Relaxed structures from a DFT study of one He atom in amorphous HfO2

They can include metastable forms, forms that only their symmetry keeps from distorting, and reference structures, such as a clean host or a free molecule. Many lattices were held, and may come from another functional. Learned potentials proposed many of the starting structures, and made any amorphous part.

A cell of the film with one added He (1 He, 36 Hf and 72 O atoms), relaxed in r2SCAN+rVV10:
109
Lattice="10.5653 0.1429 -0.1577 0.1421 10.8623 -0.1032 -0.16 -0.1012 11.0849" pbc="T T T"
O 1.904 2.611 -0.046
Hf 7.619 8.935 0.025
O 4.522 1.243 0.109
O 4.295 3.83 0.218
Hf 10.616 6.392 0.274
Hf 1.507 9.369 0.306
O 8.499 10.773 0.345
O 6.925 2.353 0.452
O 0.338 0.276 0.672
Hf 5.467 5.897 0.792
O 10.441 4.316 0.962
O 6.152 7.801 1.015
Hf 8.436 3.647 1.197
Hf 2.408 4.16 1.288
Hf 4.301 10.545 1.342
O 0.404 8.173 1.421
Hf 5.255 2.618 1.639
O 3.69 5.838 1.588
O 6.253 10.26 1.66
He 2.739 7.865 1.85
O 6.483 4.418 1.95
O 9.22 1.968 2.022
O 9.62 6.323 2.044
O 2.274 10.287 2.013
O 8.27 8.944 2.128
Hf 7.888 0.345 2.357
Hf 0.515 0.973 2.547
O 3.832 1.408 2.491
O 1.668 5.552 2.61
O 1.385 2.883 2.812
O 6.566 1.845 3.043
O 3.991 3.783 2.986
O 5.506 6.498 3.009
Hf 9.895 8.019 3.055
Hf 6.329 8.503 3.109
O 4.385 9.214 3.066
O 8.64 4.247 3.163
O 9.84 10.747 3.296
Hf 0.071 4.595 3.456
Hf 3.593 5.733 3.69
O 7.843 7.128 3.823
Hf 6.953 5.216 3.907
O 1.233 8.669 4.1
O 7.273 10.457 4.147
O 1.68 0.768 4.193
Hf 2.827 9.887 4.204
Hf 2.99 2.38 4.263
O 0.11 6.254 4.594
O 4.211 0.558 4.816
O 2.409 4.369 4.912
Hf 6.266 1.468 5.017
O 10.47 3.657 5.077
O 9.579 8.496 5.099
O 6.814 3.519 5.241
O 5.121 5.426 5.179
O 3.103 7.254 5.178
O 5.991 8.076 5.235
Hf 9.147 10.538 5.289
O 8.252 5.442 5.604
O 8.204 1.566 5.729
O 4.623 2.683 5.798
Hf 1.099 7.463 5.81
Hf 7.873 7.476 5.913
Hf 8.768 3.547 6.16
O 2.783 10.131 6.31
O 2.273 2.118 6.374
O -0.077 0.304 6.521
Hf 4.66 7.233 6.587
Hf 1.388 3.92 6.675
O 8.002 9.481 6.664
Hf 3.857 0.902 6.829
O 5.854 0.642 6.943
Hf 5.504 4.241 6.864
O 1.321 5.945 7.254
O 6.402 6.301 7.297
O 0.65 8.699 7.356
O 3.957 5.317 7.517
O 10.194 3.729 7.599
O 8.929 7.048 7.668
O 5.328 8.901 7.699
Hf 1.305 10.693 7.786
O 7.407 3.999 7.937
Hf 6.862 10.202 8.128
O 3.278 7.687 8.189
O 5.037 2.852 8.636
O 2.973 0.684 8.675
O 2.139 3.746 8.689
Hf 10.089 8.231 8.772
O 7.621 1.095 8.892
O 0.249 1.383 9.043
Hf 2.559 5.914 9.002
Hf 7.764 5.967 9.009
O 8.603 9.588 9.199
Hf 6.878 2.792 9.577
Hf 4.684 8.291 9.581
O 0.513 9.846 9.559
O 9.649 5.263 9.692
O 6.584 7.428 9.674
Hf 0.206 3.371 9.791
Hf 3.374 2.302 9.871
Hf 9.366 0.566 10.017
O 6.006 9.848 10.007
O 1.079 7.399 10.075
O 4.188 6.372 10.203
O 8.984 2.662 10.367
O 8.943 7.445 10.492
O 7.016 4.743 10.566
O 1.562 5.081 10.739
O 3.354 9.246 10.915

A cell of the film with one added He (1 He, 36 Hf and 72 O atoms), relaxed in r2SCAN+rVV10:
109
Lattice="10.5653 0.1429 -0.1577 0.1421 10.8623 -0.1032 -0.16 -0.1012 11.0849" pbc="T T T"
O 1.897 2.618 -0.038
Hf 7.61 8.945 0.022
O 4.503 1.246 0.109
O 4.286 3.849 0.228
Hf 1.526 9.37 0.298
O 8.504 10.772 0.346
O 6.917 2.325 0.44
Hf 0.092 6.266 0.448
O 0.344 0.274 0.673
Hf 5.419 5.92 0.807
O 10.416 4.328 0.94
O 5.995 7.895 0.944
Hf 8.427 3.618 1.183
Hf 2.415 4.161 1.295
He 7.74 6.371 1.266
Hf 4.306 10.531 1.338
O 0.513 8.157 1.461
Hf 5.255 2.615 1.634
O 3.639 5.938 1.58
O 6.257 10.284 1.675
O 6.457 4.4 1.937
O 9.222 1.96 2.035
O 2.287 10.282 2.014
O 9.75 6.347 2.103
O 8.26 8.902 2.101
Hf 7.889 0.341 2.357
Hf 0.519 0.965 2.545
O 3.844 1.406 2.5
O 1.683 5.526 2.631
O 1.376 2.878 2.804
O 6.576 1.849 3.04
O 3.969 3.806 2.958
O 5.523 6.499 2.976
O 8.637 4.281 3.123
Hf 9.932 8.053 3.072
Hf 6.319 8.505 3.101
O 4.373 9.192 3.059
O 9.842 10.707 3.283
Hf 0.074 4.605 3.469
Hf 3.579 5.758 3.683
O 7.84 7.121 3.815
Hf 6.95 5.207 3.898
O 1.236 8.679 4.125
O 7.275 10.446 4.14
O 1.682 0.768 4.191
Hf 2.834 9.886 4.204
Hf 2.985 2.386 4.255
O 0.13 6.253 4.632
O 4.212 0.547 4.817
O 2.404 4.369 4.912
Hf 6.261 1.459 5.009
O 10.456 3.649 5.079
O 9.579 8.492 5.108
O 6.813 3.511 5.228
O 5.119 5.427 5.16
O 3.107 7.26 5.185
O 5.986 8.075 5.225
Hf 9.147 10.532 5.292
O 8.248 5.433 5.597
O 8.199 1.558 5.721
O 4.619 2.682 5.777
Hf 1.11 7.468 5.834
Hf 7.872 7.471 5.902
Hf 8.758 3.536 6.165
O 2.782 10.132 6.317
O 2.269 2.124 6.367
O -0.079 0.302 6.521
Hf 4.662 7.233 6.595
Hf 1.378 3.921 6.674
O 7.995 9.481 6.654
Hf 3.849 0.909 6.827
Hf 5.493 4.24 6.847
O 5.846 0.643 6.941
O 1.32 5.943 7.264
O 6.399 6.286 7.288
O 0.643 8.699 7.372
O 3.949 5.314 7.502
O 10.183 3.731 7.604
O 8.918 7.052 7.669
O 5.35 8.874 7.713
Hf 1.3 10.69 7.791
O 7.395 3.983 7.92
Hf 6.862 10.203 8.121
O 3.29 7.686 8.202
O 5.021 2.847 8.629
O 2.966 0.691 8.674
O 2.131 3.743 8.689
Hf 10.081 8.219 8.789
O 7.634 1.094 8.878
O 0.254 1.385 9.047
Hf 2.557 5.914 9
Hf 7.763 5.934 8.988
O 8.592 9.583 9.197
Hf 6.862 2.78 9.567
Hf 4.706 8.272 9.607
O 0.5 9.842 9.56
O 9.662 5.297 9.683
O 6.619 7.403 9.686
Hf 0.198 3.383 9.803
Hf 3.36 2.305 9.868
Hf 9.368 0.562 10.012
O 6.007 9.857 9.998
O 1.097 7.401 10.071
O 4.201 6.341 10.182
O 8.984 2.654 10.365
O 7.035 4.701 10.536
O 8.985 7.486 10.551
O 1.57 5.079 10.739
O 3.355 9.248 10.904

A cell of the film with one added He (1 He, 36 Hf and 72 O atoms), relaxed in r2SCAN+rVV10:
109
Lattice="10.5653 0.1429 -0.1577 0.1421 10.8623 -0.1032 -0.16 -0.1012 11.0849" pbc="T T T"
O 1.907 2.611 -0.03
Hf 7.624 8.923 0.019
O 4.517 1.249 0.108
O 4.291 3.854 0.234
Hf 10.629 6.391 0.291
Hf 1.53 9.342 0.295
O 8.497 10.76 0.337
O 6.918 2.346 0.447
O 0.348 0.248 0.668
Hf 5.433 5.892 0.812
O 10.429 4.318 0.96
O 6.137 7.795 0.992
Hf 8.435 3.631 1.2
Hf 2.403 4.162 1.299
Hf 4.301 10.538 1.335
O 0.502 8.129 1.457
Hf 5.255 2.617 1.638
O 3.637 5.932 1.581
O 6.247 10.254 1.667
O 6.48 4.413 1.949
O 9.217 1.936 2.001
O 9.615 6.339 2.05
O 2.288 10.263 2.003
O 8.258 8.921 2.109
Hf 7.885 0.328 2.348
Hf 0.52 0.937 2.537
O 3.837 1.409 2.491
O 1.653 5.544 2.611
O 1.357 2.874 2.83
O 6.57 1.845 3.041
O 3.965 3.805 2.955
O 5.503 6.484 2.996
O 4.374 9.174 3.038
Hf 9.91 8.049 3.056
Hf 6.324 8.484 3.091
O 8.638 4.225 3.169
O 9.841 10.66 3.256
Hf 0.055 4.623 3.463
Hf 3.574 5.76 3.682
O 7.83 7.124 3.824
Hf 6.949 5.211 3.908
O 1.228 8.692 4.124
O 7.28 10.46 4.146
O 1.713 0.745 4.17
Hf 2.848 9.866 4.203
He 10.154 1.875 4.279
Hf 2.986 2.384 4.252
O 0.108 6.297 4.574
O 4.226 0.544 4.812
O 2.416 4.379 4.91
Hf 6.272 1.471 5.018
O 10.46 3.811 5.141
O 9.564 8.496 5.104
O 5.113 5.43 5.169
O 3.097 7.271 5.174
O 5.976 8.078 5.226
O 6.81 3.524 5.251
Hf 9.135 10.527 5.289
O 8.23 5.455 5.612
O 8.213 1.58 5.73
O 4.617 2.684 5.782
Hf 1.095 7.477 5.816
Hf 7.858 7.483 5.909
Hf 8.756 3.572 6.199
O 2.786 10.131 6.313
O 2.26 2.122 6.353
O -0.084 0.298 6.517
Hf 4.652 7.234 6.585
Hf 1.406 3.945 6.688
O 7.987 9.491 6.656
Hf 3.85 0.906 6.816
O 5.849 0.653 6.949
Hf 5.488 4.246 6.861
O 1.305 5.962 7.266
O 6.377 6.289 7.305
O 0.642 8.707 7.354
O 3.92 5.307 7.489
O 10.203 3.717 7.625
O 8.913 7.055 7.668
O 5.337 8.894 7.697
Hf 1.302 10.697 7.785
O 7.409 4.005 7.937
Hf 6.859 10.209 8.132
O 3.284 7.686 8.193
O 5.037 2.87 8.642
O 2.973 0.701 8.668
O 2.144 3.747 8.703
Hf 10.092 8.221 8.772
O 7.627 1.097 8.893
Hf 2.556 5.918 9.011
Hf 7.766 5.955 9.008
O 0.258 1.377 9.054
O 8.607 9.589 9.183
Hf 6.881 2.793 9.579
Hf 4.702 8.277 9.58
O 0.518 9.835 9.555
O 9.655 5.28 9.69
O 6.611 7.431 9.664
Hf 0.204 3.374 9.805
Hf 3.371 2.311 9.87
Hf 9.371 0.556 10.016
O 6.006 9.847 10.006
O 1.094 7.392 10.067
O 4.209 6.351 10.183
O 8.986 2.657 10.368
O 8.978 7.474 10.515
O 7.034 4.733 10.566
O 1.562 5.075 10.743
O 3.368 9.227 10.911

A cell of the film with one added He (1 He, 36 Hf and 72 O atoms), relaxed in r2SCAN+rVV10:
109
Lattice="10.5653 0.1429 -0.1577 0.1421 10.8623 -0.1032 -0.16 -0.1012 11.0849" pbc="T T T"
Hf 7.617 8.938 -0.001
O 4.52 1.247 0.082
O 4.294 3.834 0.191
Hf 10.614 6.395 0.248
Hf 1.504 9.371 0.281
O 8.495 10.776 0.319
O 6.923 2.357 0.426
O 0.336 0.278 0.646
Hf 5.465 5.901 0.768
O 10.44 4.318 0.934
O 6.147 7.807 0.988
Hf 8.433 3.652 1.171
Hf 2.406 4.163 1.262
Hf 4.298 10.549 1.314
O 0.397 8.177 1.395
Hf 5.253 2.621 1.612
O 3.688 5.84 1.565
O 6.249 10.265 1.636
He 2.742 7.872 1.754
O 6.48 4.421 1.924
O 9.218 1.971 1.994
O 9.615 6.324 2.017
O 2.272 10.29 1.988
O 8.266 8.947 2.102
Hf 7.885 0.349 2.33
Hf 0.512 0.977 2.521
O 3.829 1.412 2.464
O 1.663 5.558 2.581
O 1.382 2.886 2.785
O 6.564 1.849 3.016
O 3.987 3.785 2.96
O 5.505 6.502 2.982
Hf 9.89 8.02 3.028
O 4.379 9.211 3.035
O 8.638 4.249 3.138
Hf 6.326 8.507 3.082
O 9.837 10.751 3.27
Hf 0.069 4.597 3.43
Hf 3.59 5.736 3.665
O 7.841 7.132 3.796
Hf 6.951 5.219 3.88
O 1.23 8.67 4.072
O 7.27 10.46 4.121
O 1.677 0.771 4.166
Hf 2.987 2.383 4.236
Hf 2.824 9.889 4.175
O 0.106 6.257 4.567
O 4.208 0.56 4.788
O 2.403 4.372 4.884
Hf 6.264 1.471 4.991
O 10.467 3.659 5.051
O 9.577 8.499 5.073
O 6.812 3.523 5.215
O 5.118 5.429 5.153
O 3.1 7.257 5.153
O 5.987 8.08 5.209
Hf 9.144 10.541 5.263
O 8.25 5.445 5.577
O 8.201 1.57 5.702
O 4.621 2.686 5.771
Hf 1.095 7.466 5.783
Hf 7.869 7.479 5.887
Hf 8.765 3.55 6.134
O 2.271 2.121 6.347
O 2.78 10.133 6.283
O -0.08 0.306 6.495
Hf 1.385 3.922 6.649
Hf 4.657 7.237 6.561
O 7.999 9.484 6.638
Hf 3.855 0.903 6.801
Hf 5.502 4.244 6.838
O 5.852 0.644 6.916
O 1.319 5.947 7.227
O 6.401 6.304 7.27
O 0.649 8.701 7.331
O 3.955 5.32 7.492
O 10.192 3.732 7.573
O 8.927 7.052 7.642
O 5.325 8.905 7.673
Hf 1.303 10.695 7.76
O 7.406 4.002 7.911
Hf 6.859 10.206 8.102
O 3.276 7.69 8.164
O 2.972 0.688 8.648
O 5.036 2.857 8.61
O 2.138 3.747 8.663
Hf 10.088 8.234 8.747
O 7.62 1.098 8.865
O 0.248 1.386 9.018
Hf 2.558 5.916 8.975
Hf 7.763 5.971 8.983
O 8.601 9.591 9.172
O 0.512 9.848 9.533
Hf 6.877 2.795 9.551
O 6.582 7.431 9.648
Hf 4.681 8.295 9.556
O 9.648 5.267 9.665
Hf 3.373 2.306 9.843
Hf 0.205 3.374 9.766
Hf 9.364 0.568 9.991
O 6.006 9.852 9.98
O 1.077 7.402 10.052
O 4.184 6.377 10.18
O 8.983 2.665 10.34
O 7.017 4.746 10.542
O 8.94 7.446 10.466
O 1.561 5.084 10.712
O 3.351 9.256 10.883
O 1.744 2.513 11.013

A cell of the film with one added He (1 He, 36 Hf and 72 O atoms), relaxed in r2SCAN+rVV10:
109
Lattice="10.5653 0.1429 -0.1577 0.1421 10.8623 -0.1032 -0.16 -0.1012 11.0849" pbc="T T T"
O 3.538 9.276 -0.132
O 1.903 2.606 -0.03
Hf 7.64 8.913 0.039
O 4.512 1.234 0.115
O 4.294 3.848 0.257
Hf 1.526 9.335 0.321
O 8.487 10.762 0.361
O 6.919 2.337 0.47
Hf 0.081 6.242 0.464
O 0.336 0.239 0.696
Hf 5.432 5.879 0.843
O 10.433 4.307 0.964
O 6.153 7.779 1.007
Hf 8.428 3.649 1.204
Hf 2.401 4.154 1.307
Hf 4.303 10.517 1.348
O 0.506 8.119 1.484
O 3.631 5.929 1.599
Hf 5.249 2.603 1.653
O 6.249 10.24 1.686
O 9.214 1.958 2.032
O 6.471 4.4 1.971
O 2.288 10.256 2.025
O 9.611 6.316 2.054
O 8.28 8.925 2.137
Hf 7.881 0.338 2.37
O 3.828 1.398 2.498
Hf 0.503 0.957 2.556
O 1.637 5.539 2.607
O 1.37 2.87 2.818
O 3.961 3.798 2.969
O 5.499 6.48 3.016
O 6.557 1.833 3.058
Hf 9.903 8.003 3.072
Hf 6.327 8.482 3.112
O 4.372 9.164 3.063
O 8.632 4.237 3.176
O 9.829 10.732 3.305
Hf 0.061 4.581 3.475
Hf 3.564 5.753 3.693
O 7.836 7.11 3.834
Hf 6.945 5.201 3.924
O 1.218 8.672 4.136
O 1.681 0.752 4.189
Hf 2.828 9.869 4.207
O 7.265 10.441 4.157
Hf 2.974 2.376 4.257
O 0.107 6.249 4.608
O 4.209 0.534 4.814
O 2.38 4.374 4.896
Hf 6.253 1.45 5.029
O 10.462 3.646 5.092
O 9.565 8.481 5.114
O 5.108 5.413 5.181
O 3.089 7.251 5.191
O 5.99 8.061 5.245
O 6.808 3.505 5.256
Hf 9.128 10.523 5.295
O 8.243 5.43 5.625
O 8.184 1.55 5.746
O 4.612 2.67 5.788
Hf 1.087 7.464 5.835
Hf 7.87 7.467 5.923
Hf 8.764 3.528 6.175
O 10.464 0.473 6.343
O 2.254 2.124 6.346
O 2.764 10.143 6.323
Hf 4.662 7.19 6.585
Hf 1.388 3.926 6.679
O 7.985 9.475 6.673
Hf 3.836 0.905 6.821
Hf 5.5 4.216 6.876
O 5.83 0.636 6.967
O 1.303 5.948 7.279
O 6.378 6.254 7.323
O 0.64 8.719 7.365
O 3.908 5.232 7.48
O 10.194 3.728 7.609
O 8.918 7.049 7.685
O 5.329 8.869 7.721
Hf 1.26 10.744 7.782
O 7.422 3.978 7.951
Hf 6.849 10.188 8.144
O 3.352 7.569 8.191
O 2.933 0.785 8.652
O 5.05 2.873 8.664
O 2.126 3.726 8.699
Hf 10.097 8.222 8.792
He 2.656 9.465 8.758
O 7.617 1.077 8.91
Hf 2.571 5.865 9.009
Hf 7.783 5.921 9.009
O 0.22 1.386 9.052
O 8.592 9.573 9.209
Hf 6.889 2.778 9.596
Hf 4.739 8.215 9.605
O 0.492 9.849 9.575
O 9.668 5.277 9.697
O 6.637 7.4 9.681
Hf 0.2 3.368 9.81
Hf 3.381 2.321 9.885
Hf 9.357 0.545 10.042
O 6.006 9.813 10.028
O 1.107 7.399 10.081
O 4.226 6.297 10.202
O 8.984 2.65 10.385
O 9.003 7.476 10.541
O 7.066 4.716 10.593
O 1.566 5.062 10.746

A cell of the film with one added He (1 He, 36 Hf and 72 O atoms), relaxed in r2SCAN+rVV10:
109
Lattice="10.7145 0.1973 -0.1359 0.1943 10.854 0.1814 -0.1322 0.1813 10.7208" pbc="T T T"
Hf 9.121 7.667 0.032
Hf 1.7 1.209 0.138
Hf 9.97 4.207 0.06
O 6.281 1.898 0.167
O 10.369 2.191 0.234
O 8.083 4.005 0.263
O 2.362 8.419 0.386
O 3.916 3.951 0.492
O 5.776 6.013 0.471
Hf 6.596 9.409 0.495
O 3.388 10.836 0.855
O 8.584 9.348 1.06
O 0.177 7.536 1.232
Hf 4.121 7.129 1.272
O 0.523 10.555 1.299
O 8.545 0.982 1.532
O 8.562 6.468 1.539
O 2.321 6.218 1.617
Hf 2.443 4.182 1.806
O 1.633 2.264 1.873
O 0.093 4.672 1.935
O 6.351 7.994 1.961
O 6.317 3.889 2.119
Hf 6.869 1.935 2.203
Hf 1.595 9.008 2.206
O 6.263 10.57 2.163
Hf 6.747 5.881 2.439
Hf 10.356 1.714 2.464
O 3.629 8.677 2.526
Hf 4.205 10.743 2.733
O 4.522 1.796 2.789
O 4.638 5.956 2.851
Hf 10.154 6.526 2.882
O 8.758 2.8 3.064
O 2.359 10.612 3.539
O 0.552 8.061 3.666
Hf 6.83 9.037 3.733
O 3.086 4.072 3.819
He 2.492 6.825 3.768
O 8.246 5.407 3.853
O 10.655 10.992 4.02
O 8.77 7.837 4.116
O 6.265 7.035 4.187
O 8.282 10.363 4.194
O 6.476 1.833 4.316
O 0.42 2.425 4.331
O 0.149 5.102 4.437
O 5.243 10.079 4.495
Hf 4.564 2.639 4.635
Hf 9.351 3.912 4.683
Hf 4.414 6.121 4.888
Hf 10.043 9.223 4.909
Hf 1.396 0.495 5.124
O 5.398 4.338 5.248
O 2.723 2.068 5.346
Hf 1.676 3.969 5.43
Hf 7.545 0.68 5.52
O 3.747 7.958 5.541
O 8.84 2.153 5.738
Hf 7.663 6.715 5.676
O 2.55 5.789 5.768
O 6.985 8.799 5.876
O 10.725 7.362 6.226
O 1.064 9.47 6.234
O 10.651 4.059 6.444
O 8.369 4.919 6.423
O 5.912 6.318 6.543
Hf 4.819 9.375 6.463
O 3.305 10.738 6.551
O 9.232 10.157 6.707
O 4.892 2.24 6.769
Hf 2.007 7.456 6.864
O 0.69 1.156 6.992
O 2.514 3.601 7.269
Hf 5.91 4.313 7.349
O 6.65 10.961 7.279
Hf 2.951 1.626 7.537
O 8.511 7.347 7.493
Hf 9.495 2.649 7.586
Hf 10.058 5.911 7.61
O 7.377 2.726 7.936
O 4.238 5.484 7.985
O 3.574 8.368 7.982
O 5.868 8.637 8.049
Hf 7.765 9.196 8.015
Hf 0.23 10.118 8.127
O 1.415 5.933 8.272
O 9.598 1.031 8.731
Hf 5.938 1.467 8.741
O 1.261 8.437 8.748
O 4.188 0.364 8.775
O 9.838 4.171 8.77
O 4.936 3.311 8.987
O 6.566 5.348 8.979
Hf 2.903 4.45 9.144
Hf 5.273 6.961 9.053
O 2.366 2.442 9.411
O 9.548 9.415 9.354
O 1.649 10.921 9.385
Hf 3.136 9.569 9.563
O 10.021 6.464 9.683
O 7.33 10.825 9.775
O 7.213 8.076 9.887
O 3.361 6.564 10.02
Hf 1.321 6.843 10.351
O 4.765 8.714 10.51
O 1.349 4.715 10.553
Hf 5.938 4.16 10.668
Hf 9.281 11.177 10.78

A cell of the film with one added He (1 He, 36 Hf and 72 O atoms), relaxed in r2SCAN+rVV10:
109
Lattice="10.7145 0.1973 -0.1359 0.1943 10.854 0.1814 -0.1322 0.1813 10.7208" pbc="T T T"
Hf 9.119 7.662 0.04
Hf 1.631 1.186 0.128
O 6.438 1.942 0.137
Hf 9.989 4.217 0.059
Hf 9.372 11.001 0.074
He 4.189 1.756 0.259
O 10.324 2.188 0.253
O 8.101 4.166 0.271
O 2.376 8.392 0.383
O 3.923 4.019 0.489
O 5.784 6.027 0.466
Hf 6.586 9.389 0.483
O 3.239 10.737 0.923
O 8.567 9.344 1.059
O 0.184 7.551 1.226
Hf 4.118 7.111 1.285
O 0.491 10.542 1.287
O 8.554 0.946 1.591
O 8.585 6.518 1.593
O 2.308 6.236 1.688
O 1.635 2.261 1.843
Hf 2.438 4.192 1.807
O 0.111 4.678 1.932
O 6.345 7.99 1.958
O 6.324 3.881 2.106
O 6.243 10.574 2.129
Hf 6.881 1.933 2.213
Hf 1.627 9.011 2.196
Hf 6.766 5.878 2.432
Hf 10.351 1.706 2.477
O 3.648 8.648 2.552
Hf 4.195 10.724 2.743
O 4.537 1.777 2.779
O 4.647 5.93 2.852
Hf 10.212 6.548 2.877
O 8.759 2.81 3.058
O 2.368 10.595 3.574
O 0.61 8.056 3.682
Hf 6.837 9.034 3.724
O 3.079 4.019 3.798
O 8.198 5.381 3.882
O 10.66 10.988 4.033
O 8.799 7.822 4.115
O 6.271 7.045 4.174
O 8.289 10.35 4.193
O 6.48 1.829 4.324
O 0.429 2.422 4.329
O 0.134 5.092 4.436
O 5.252 10.081 4.492
Hf 4.558 2.619 4.634
Hf 9.344 3.915 4.688
Hf 4.42 6.132 4.871
Hf 10.06 9.209 4.913
Hf 1.397 0.491 5.141
O 5.363 4.326 5.248
O 2.726 2.054 5.363
Hf 1.678 3.963 5.413
Hf 7.555 0.67 5.518
O 3.749 7.964 5.528
O 8.845 2.148 5.736
O 2.52 5.825 5.654
Hf 7.667 6.707 5.665
O 6.991 8.792 5.87
O 10.722 7.368 6.224
O 1.073 9.465 6.249
O 10.663 4.051 6.441
O 8.392 4.923 6.431
O 5.915 6.303 6.521
Hf 4.821 9.373 6.458
O 3.313 10.737 6.584
O 9.237 10.151 6.708
O 4.895 2.233 6.784
Hf 2.006 7.455 6.837
O 0.669 1.161 6.993
O 2.537 3.613 7.251
Hf 5.884 4.306 7.341
O 6.651 10.955 7.272
O 8.513 7.341 7.488
Hf 2.943 1.629 7.565
Hf 9.52 2.64 7.58
Hf 10.058 5.906 7.606
O 7.385 2.731 7.923
O 4.222 5.495 7.967
O 3.571 8.357 7.976
O 5.864 8.632 8.044
Hf 7.767 9.181 8.01
Hf 0.222 10.109 8.139
O 1.422 5.932 8.249
Hf 5.96 1.471 8.719
O 4.192 0.383 8.826
O 9.616 1.034 8.755
O 9.859 4.161 8.77
O 1.258 8.432 8.757
O 4.925 3.305 9.003
O 6.547 5.349 8.962
Hf 2.897 4.461 9.145
Hf 5.263 6.962 9.056
O 1.679 10.927 9.339
O 2.299 2.465 9.413
O 9.54 9.414 9.359
Hf 3.132 9.555 9.557
O 10.023 6.47 9.678
O 7.32 10.808 9.764
O 7.215 8.06 9.878
O 3.352 6.56 10.024
Hf 1.317 6.853 10.348
O 4.757 8.703 10.507
O 1.35 4.742 10.555
Hf 5.96 4.179 10.662

A cell of the film with one added He (1 He, 36 Hf and 72 O atoms), relaxed in r2SCAN+rVV10:
109
Lattice="10.7145 0.1973 -0.1359 0.1943 10.854 0.1814 -0.1322 0.1813 10.7208" pbc="T T T"
Hf 9.189 7.904 0.026
O 6.689 1.878 0.05
Hf 9.821 4.396 0.077
O 10.048 2.376 0.307
O 3.829 3.924 0.446
O 7.921 4.498 0.421
O 5.723 5.969 0.455
O 2.374 8.418 0.485
Hf 6.585 9.358 0.477
O 8.563 9.63 0.821
O 3.223 10.865 0.774
Hf 4.083 7.084 1.347
O 0.202 7.625 1.279
O 0.508 10.637 1.43
O 8.535 0.963 1.648
O 8.651 6.71 1.597
O 1.491 2.209 1.669
O 2.288 6.179 1.74
Hf 2.289 4.104 1.786
O 10.757 4.862 1.826
O 6.395 7.973 1.935
O 6.268 3.782 2.095
O 6.252 10.575 2.09
Hf 6.895 5.813 2.266
Hf 1.577 9.097 2.253
Hf 6.887 1.893 2.359
Hf 10.335 1.638 2.453
O 3.654 8.681 2.562
Hf 4.188 10.731 2.592
O 4.585 1.755 2.716
O 4.706 5.87 2.81
Hf 10.232 6.566 2.915
O 8.702 2.679 3.24
O 2.427 10.695 3.553
O 2.933 3.813 3.668
O 0.673 8.049 3.727
Hf 6.818 9.037 3.738
O 8.304 5.309 3.76
O 6.376 7 4.077
O 10.695 10.931 4.079
O 8.913 7.764 4.205
O 8.298 10.326 4.207
O 0.438 2.386 4.313
O 6.461 1.802 4.408
O 5.235 10.069 4.423
O 0.227 5.097 4.465
Hf 4.485 2.48 4.591
Hf 9.469 3.881 4.713
Hf 4.52 6.236 4.769
Hf 10.156 9.157 4.995
Hf 1.435 0.487 5.142
O 4.983 4.261 5.183
Hf 1.767 4.036 5.392
Hf 7.714 0.708 5.522
O 2.689 2.118 5.493
O 2.609 5.859 5.562
Hf 7.698 6.648 5.617
O 3.843 7.975 5.566
O 6.978 8.707 5.829
O 8.86 2.277 5.968
O 8.737 5.059 6.292
O 1.16 9.48 6.303
O 5.943 6.059 6.367
O 0.163 7.223 6.457
Hf 4.862 9.447 6.457
O 3.392 10.839 6.47
O 0.193 3.785 6.683
O 9.285 10.205 6.713
O 5.009 2.2 6.78
He 7.06 3.643 6.784
Hf 2.182 7.371 6.942
O 0.668 1.128 6.985
O 6.625 10.898 7.096
O 2.953 3.724 7.261
Hf 5.084 4.363 7.277
O 8.524 7.321 7.426
Hf 2.921 1.592 7.63
Hf 10.088 5.94 7.614
Hf 9.862 2.543 7.716
O 3.943 5.879 7.932
O 3.522 8.613 7.943
Hf 7.744 9.127 7.942
O 5.862 8.46 7.979
Hf 0.286 10.023 8.184
O 1.412 5.895 8.318
Hf 5.949 1.427 8.541
O 7.95 2.01 8.49
O 4.241 0.352 8.765
O 9.74 4.214 8.786
O 6.225 5.149 8.889
O 1.292 8.41 8.91
O 4.774 3.153 9.043
O 9.469 9.386 9.143
O 1.924 10.968 9.09
O 10.189 1.001 9.155
Hf 2.748 4.488 9.244
Hf 5.289 6.949 9.185
O 1.917 2.579 9.257
O 7.099 10.65 9.573
O 9.997 6.565 9.711
Hf 3.159 9.556 9.656
O 7.237 7.968 9.9
O 3.312 6.565 10.113
Hf 8.491 0.912 10.389
Hf 1.288 6.889 10.445
O 4.771 8.642 10.53
O 1.23 4.769 10.583
Hf 1.191 1.284 10.68
Hf 5.831 4.067 10.682
